Relaxed surfaces of InSn2Ge4Te8 (P-1)

Miller indices refer to the conventional cell with roughly a = 8.0 Å, b = 8.0 Å, c = 8.0 Å, alpha = 77.1°, beta = 77.1°, gamma = 77.1°. A slab's termination, or an adsorbate's site, needn't be the most stable one. Unless it was free, the lattice is the bulk crystal's, which may come from another functional.

A (111) slab (8 Ge, 2 In, 4 Sn and 16 Te atoms), relaxed in RPBE:
30
Lattice="10.0058 0 0 -5.0012 8.6591 0 0 0 23.2766" pbc="T T F"
Te 6.277 4.891 5.646
Te 6.905 0.458 5.678
Te 3.014 1.9 5.924
Te 0.606 5.372 6.365
Sn -0.677 1.709 6.757
Ge 4.215 6.197 7.141
In 5.504 2.492 7.486
Ge -1.886 5.458 7.513
Ge -2.114 8.181 7.46
Ge 1.79 7.443 7.833
Sn 1.681 3.268 8.214
Te -4.606 8.267 8.609
Te 7.996 3.079 9.047
Te 4.728 0.091 9.328
Te 4.099 4.525 9.298
Te 1.426 2.138 13.948
Te -2.946 6.363 13.979
Te 3.163 7.809 14.229
Te 5.758 2.621 14.668
Sn -0.528 7.619 15.063
Ge -0.638 3.444 15.443
Ge 3.266 2.706 15.817
Ge 3.039 5.429 15.763
In -4.351 8.395 15.79
Ge 6.944 4.691 16.136
Sn 6.831 0.519 16.52
Te 0.547 5.516 16.912
Te 3.139 0.328 17.353
Te -0.752 1.77 17.599
Te 4.881 5.997 17.63

A (111) slab with H added as an adsorbate (8 Ge, 1 H, 2 In, 4 Sn and 16 Te atoms), relaxed in RPBE with the first 16 atoms held:
31
Lattice="-5.0012 8.6591 0 -5.0046 -8.6591 0 0 0 23.2766" pbc="T T F"
Te -3.1 0.458 4.428
Te -3.729 4.891 4.396
Te -6.991 1.9 4.674
Te -4.399 -3.287 5.115
Sn -5.682 -6.95 5.507
Ge -5.791 6.197 5.891
Ge -7.118 -0.478 6.21
In -4.502 2.492 6.236
Ge -6.891 -3.201 6.263
Ge -3.214 -1.216 6.583
Sn -3.324 -5.391 6.964
Te -9.61 -0.393 7.359
Te -2.01 3.079 7.797
Te -5.907 4.525 8.048
Te -5.278 0.091 8.078
Te -7.951 -2.297 12.729
Te -8.3 2.24 12.806
Te -1.745 -0.52 12.941
H -6.348 -4.95 13.375
Sn -5.553 -0.901 13.634
Te -4.293 2.77 13.665
Ge -1.813 -3.11 14.118
Ge -5.107 -5.238 14.276
In -9.296 -0.286 14.565
Ge -6.687 2.806 15.006
Ge -3.104 4.883 15.084
Sn -3.125 0.588 15.286
Te -4.295 -2.99 15.413
Te -6.815 0.19 16.089
Te -5.735 -6.709 16.348
Te -5.275 6.115 16.315

A (111) slab with H added as an adsorbate (8 Ge, 1 H, 2 In, 4 Sn and 16 Te atoms), relaxed in RPBE with the first 16 atoms held:
31
Lattice="-5.0012 8.6591 0 -5.0046 -8.6591 0 0 0 23.2766" pbc="T T F"
Te -3.1 0.458 4.428
Te -3.729 4.891 4.396
Te -6.991 1.9 4.674
Te -4.399 -3.287 5.115
Sn -5.682 -6.95 5.507
Ge -5.791 6.197 5.891
Ge -7.118 -0.478 6.21
In -4.502 2.492 6.236
Ge -6.891 -3.201 6.263
Ge -3.214 -1.216 6.583
Sn -3.324 -5.391 6.964
Te -9.61 -0.393 7.359
Te -2.01 3.079 7.797
Te -5.907 4.525 8.048
Te -5.278 0.091 8.078
Te -7.951 -2.297 12.729
Te -3.87 -5.863 12.876
Te -4.744 2.666 12.921
Sn -5.463 -0.787 13.712
Te -1.852 -0.037 13.723
Ge -2.952 4.147 14.171
Ge -2.096 -2.861 14.613
Ge -6.822 3.054 14.68
Ge -5.537 -5.142 14.779
In -9.285 -0.696 14.837
H -3.537 4.51 15.574
Te -4.638 -2.794 15.793
Te -6.95 0.485 15.953
Sn -2.473 0.187 16.625
Te -5.666 6.438 16.903
Te -5.51 -6.336 17.103

A (111) slab with H added as an adsorbate (8 Ge, 1 H, 2 In, 4 Sn and 16 Te atoms), relaxed in RPBE with the first 16 atoms held:
31
Lattice="-5.0012 8.6591 0 -5.0046 -8.6591 0 0 0 23.2766" pbc="T T F"
Te -3.1 0.458 4.428
Te -3.729 4.891 4.396
Te -6.991 1.9 4.674
Te -4.399 -3.287 5.115
Sn -5.682 -6.95 5.507
Ge -5.791 6.197 5.891
Ge -7.118 -0.478 6.21
In -4.502 2.492 6.236
Ge -6.891 -3.201 6.263
Ge -3.214 -1.216 6.583
Sn -3.324 -5.391 6.964
Te -9.61 -0.393 7.359
Te -2.01 3.079 7.797
Te -5.907 4.525 8.048
Te -5.278 0.091 8.078
Te -7.951 -2.297 12.729
Te -7.43 1.953 12.076
H -9.001 1.5 12.479
Sn -5.782 -0.621 13.613
Te -1.552 -0.129 13.643
Te -4.278 2.826 13.802
Ge -1.965 -2.915 14.464
Ge -6.933 2.941 14.578
Ge -3.073 4.96 14.939
Ge -5.726 -4.846 14.975
In -9.748 0.015 15.841
Sn -3.365 0.79 15.805
Te -4.345 -2.639 15.874
Te -6.97 0.496 16.119
Te -5.119 5.864 16.621
Te -6.087 -6.444 17.24

A (111) slab (8 Ge, 2 In, 4 Sn and 16 Te atoms), relaxed in RPBE with the first 16 atoms held:
30
Lattice="-5.0012 8.6591 0 -5.0046 -8.6591 0 0 0 23.2766" pbc="T T F"
Te -3.1 0.458 4.428
Te -3.729 4.891 4.396
Te -6.991 1.9 4.674
Te -4.399 -3.287 5.115
Sn -5.682 -6.95 5.507
Ge -5.791 6.197 5.891
Ge -7.118 -0.478 6.21
In -4.502 2.492 6.236
Ge -6.891 -3.201 6.263
Ge -3.214 -1.216 6.583
Sn -3.324 -5.391 6.964
Te -9.61 -0.393 7.359
Te -2.01 3.079 7.797
Te -5.907 4.525 8.048
Te -5.278 0.091 8.078
Te -7.951 -2.297 12.729
Te -8.574 2.132 12.727
Te -1.847 -0.823 12.993
Te -4.265 2.619 13.437
Sn -5.53 -1.053 13.821
Ge -5.64 -5.215 14.226
Ge -1.959 -3.231 14.5
In -9.355 -0.266 14.553
Ge -6.748 2.704 14.612
Ge -3.066 4.693 14.886
Sn -3.17 0.525 15.29
Te -4.44 -3.145 15.678
Te -6.859 0.293 16.114
Te -5.753 -6.888 16.378
Te -5.133 6 16.383

A (111) slab with OH added as an adsorbate (8 Ge, 1 H, 2 In, 1 O, 4 Sn and 16 Te atoms), relaxed in RPBE with the first 16 atoms held:
32
Lattice="-5.0012 8.6591 0 -5.0046 -8.6591 0 0 0 23.2766" pbc="T T F"
Te -3.1 0.458 4.428
Te -3.729 4.891 4.396
Te -6.991 1.9 4.674
Te -4.399 -3.287 5.115
Sn -5.682 -6.95 5.507
Ge -5.791 6.197 5.891
Ge -7.118 -0.478 6.21
In -4.502 2.492 6.236
Ge -6.891 -3.201 6.263
Ge -3.214 -1.216 6.583
Sn -3.324 -5.391 6.964
Te -9.61 -0.393 7.359
Te -2.01 3.079 7.797
Te -5.907 4.525 8.048
Te -5.278 0.091 8.078
Te -7.951 -2.297 12.729
Te -7.699 2.147 12.786
Sn -5.906 -0.209 13.237
H -5.605 -3.898 13.343
Te -1.612 -0.436 13.811
O -4.95 -4.234 13.991
Te -3.894 2.869 14.052
In -9.226 0.738 14.81
Ge -1.766 -3.014 15.122
Ge -6.461 2.887 15.148
Ge -3.063 5.226 15.092
Ge -5.611 -3.993 15.681
Te -6.707 0.095 16.091
Sn -3.024 0.835 16.094
Te -5.509 -6.321 16.969
Te -3.755 -2.599 16.972
Te -4.753 5.94 16.958

A (111) slab with OH added as an adsorbate (8 Ge, 1 H, 2 In, 1 O, 4 Sn and 16 Te atoms), relaxed in RPBE with the first 16 atoms held:
32
Lattice="-5.0012 8.6591 0 -5.0046 -8.6591 0 0 0 23.2766" pbc="T T F"
Te -3.1 0.458 4.428
Te -3.729 4.891 4.396
Te -6.991 1.9 4.674
Te -4.399 -3.287 5.115
Sn -5.682 -6.95 5.507
Ge -5.791 6.197 5.891
Ge -7.118 -0.478 6.21
In -4.502 2.492 6.236
Ge -6.891 -3.201 6.263
Ge -3.214 -1.216 6.583
Sn -3.324 -5.391 6.964
Te -9.61 -0.393 7.359
Te -2.01 3.079 7.797
Te -5.907 4.525 8.048
Te -5.278 0.091 8.078
Te -7.951 -2.297 12.729
Te -3.671 -6.323 12.202
Te -2.247 -2.369 12.592
Te -4.408 2.548 13.394
Ge -5.824 -5.462 13.722
Sn -5.59 -1.188 13.984
In -5.109 7.523 14.068
Ge -6.97 2.428 14.176
Ge -2.418 -3.814 14.759
Ge -3.396 4.215 15.44
Te -5.672 -7.46 15.618
Te -4.898 -3.628 15.722
Sn -3.672 0.725 15.735
Te -7.014 0.62 16.075
Te -5.552 5.693 16.465
O -3.664 2.697 16.855
H -4.54 2.793 17.273

A (111) slab (8 Ge, 2 In, 4 Sn and 16 Te atoms), relaxed in RPBE with the first 16 atoms held:
30
Lattice="-5.0012 8.6591 0 -5.0046 -8.6591 0 0 0 23.2766" pbc="T T F"
Te -3.1 0.458 4.428
Te -3.729 4.891 4.396
Te -6.991 1.9 4.674
Te -4.399 -3.287 5.115
Sn -5.682 -6.95 5.507
Ge -5.791 6.197 5.891
Ge -7.118 -0.478 6.21
In -4.502 2.492 6.236
Ge -6.891 -3.201 6.263
Ge -3.214 -1.216 6.583
Sn -3.324 -5.391 6.964
Te -9.61 -0.393 7.359
Te -2.01 3.079 7.797
Te -5.907 4.525 8.048
Te -5.278 0.091 8.078
Te -7.951 -2.297 12.729
Sn -6.052 -0.133 13.194
Te -8.018 2.175 13.154
Te -1.387 -0.664 13.651
Te -3.845 2.79 13.872
Ge -7.67 -3.642 15.007
Ge -5.172 -4.646 15.077
Ge -6.532 5.549 15.089
Ge -6.31 2.87 15.159
In -9.15 0.253 15.331
Sn -3.006 0.639 15.757
Te -6.34 0.05 16.166
Te -3.7 -2.969 16.692
Te -4.487 6.072 16.803
Te -5.684 -6.548 17.031
